Relaxed crystal structures

UPtIn (P63/mmc), relaxed in PBE:
{"group": "P6_3/mmc", "cell": {"a": 4.928, "c": 5.906}, "sites": [["U", "2a", 0, 0, 0], ["Pt", "2c", "1/3", "2/3", 0.25], ["In", "2d", "1/3", "2/3", 0.75]]}
